Relaxed crystal structures

K2ZnSiSe4 (I-42m), relaxed in r2SCAN:
{"group": "I-42m", "cell": {"a": 8.021, "c": 6.451}, "sites": [["Zn", "2a", 0, 0, 0], ["Si", "2b", 0, 0, 0.5], ["K", "4c", 0, 0.5, 0], ["Se", "8i", 0.1565, 0.1565, 0.2731]]}

CH (P-3m1), relaxed in r2SCAN:
{"group": "P-3m1", "cell": {"a": 2.527, "c": 4.904}, "sites": [["C", "2d", "1/3", "2/3", 0.0468], ["H", "2d", "1/3", "2/3", 0.2718]]}

Zn3C4H4Cl6 (P-1), relaxed in r2SCAN:
{"group": "P-1", "cell": {"a": 5.025, "b": 8.952, "c": 27.294, "alpha": 89.41, "beta": 90.06, "gamma": 106.34}, "sites": [["C", "2i", 0.0416, 0.083, 0.0086], ["C", "2i", 0.5416, 0.083, 0.0086], ["C", "2i", 0.4166, 0.3332, 0.0088], ["C", "2i", 0.9167, 0.3332, 0.0088], ["C", "2i", 0.7917, 0.5834, 0.0084], ["C", "2i", 0.2917, 0.5833, 0.0082], ["C", "2i", 0.1666, 0.8331, 0.0082], ["C", "2i", 0.6666, 0.8331, 0.0082], ["H", "2i", 0.0406, 0.081, 0.0491], ["H", "2i", 0.5409, 0.0811, 0.049], ["H", "2i", 0.4158, 0.3322, 0.0492], ["H", "2i", 0.9169, 0.3322, 0.0492], ["H", "2i", 0.7919, 0.5831, 0.0488], ["H", "2i", 0.2915, 0.5827, 0.0486], ["H", "2i", 0.166, 0.8315, 0.0486], ["H", "2i", 0.6661, 0.8316, 0.0486], ["Zn", "2i", 0.253, 0.0096, 0.2049], ["Zn", "2i", 0.9197, 0.3429, 0.2051], ["Zn", "2i", 0.5866, 0.6763, 0.2049], ["Zn", "2i", 0.7511, 0.0032, 0.4016], ["Zn", "2i", 0.4177, 0.3365, 0.4016], ["Zn", "2i", 0.0844, 0.6698, 0.4016], ["Cl", "2i", 0.5869, 0.1782, 0.1576], ["Cl", "2i", 0.2537, 0.5108, 0.1577], ["Cl", "2i", 0.9203, 0.8445, 0.1575], ["Cl", "2i", 0.0857, 0.1745, 0.2522], ["Cl", "2i", 0.7528, 0.5082, 0.2522], ["Cl", "2i", 0.4193, 0.8414, 0.2521], ["Cl", "2i", 0.5849, 0.1714, 0.3544], ["Cl", "2i", 0.2516, 0.5047, 0.3544], ["Cl", "2i", 0.9182, 0.8381, 0.3544], ["Cl", "2i", 0.0839, 0.1683, 0.4489], ["Cl", "2i", 0.7505, 0.5016, 0.4489], ["Cl", "2i", 0.4172, 0.8349, 0.4489]]}

ZnCl2 (P42/nmc), relaxed in r2SCAN:
{"group": "P4_2/nmc", "origin": 1, "cell": {"a": 3.683, "c": 11.05}, "sites": [["Zn", "2a", 0, 0, 0], ["Cl", "4d", 0, 0.5, 0.1218]]}

Zn9C8H12Cl18 (C2), relaxed in r2SCAN:
{"group": "C2", "cell": {"a": 15.839, "b": 5.087, "c": 21.962, "beta": 88.18}, "sites": [["Zn", "2b", 0, 0, 0.5], ["Zn", "4c", 0.3333, 0, 0.5], ["Zn", "4c", 0.0113, 0.4996, 0.2465], ["Zn", "4c", 0.3443, 0.5006, 0.2465], ["Zn", "4c", 0.678, 0.4997, 0.2463], ["Cl", "4c", 0.086, 0.25, 0.4383], ["Cl", "4c", 0.4194, 0.25, 0.4383], ["Cl", "4c", 0.7527, 0.25, 0.4383], ["Cl", "4c", 0.092, 0.75, 0.3081], ["Cl", "4c", 0.4251, 0.75, 0.3082], ["Cl", "4c", 0.7583, 0.7499, 0.3081], ["Cl", "4c", 0.9303, 0.7498, 0.185], ["Cl", "4c", 0.264, 0.7499, 0.1844], ["Cl", "4c", 0.5974, 0.7502, 0.1847], ["C", "4c", 0.0397, -0.0032, 0.019], ["C", "4c", 0.0398, 0.4966, 0.019], ["C", "4c", 0.0914, 0.2467, 0.0074], ["C", "4c", 0.0914, 0.7467, 0.0077], ["H", "4c", 0.0185, -0.0028, 0.0673], ["H", "4c", 0.0184, 0.4962, 0.0672], ["H", "4c", 0.1153, 0.2468, -0.0401], ["H", "4c", 0.1158, 0.7466, -0.0397], ["H", "4c", 0.147, 0.2468, 0.0358], ["H", "4c", 0.1468, 0.7466, 0.0364]]}
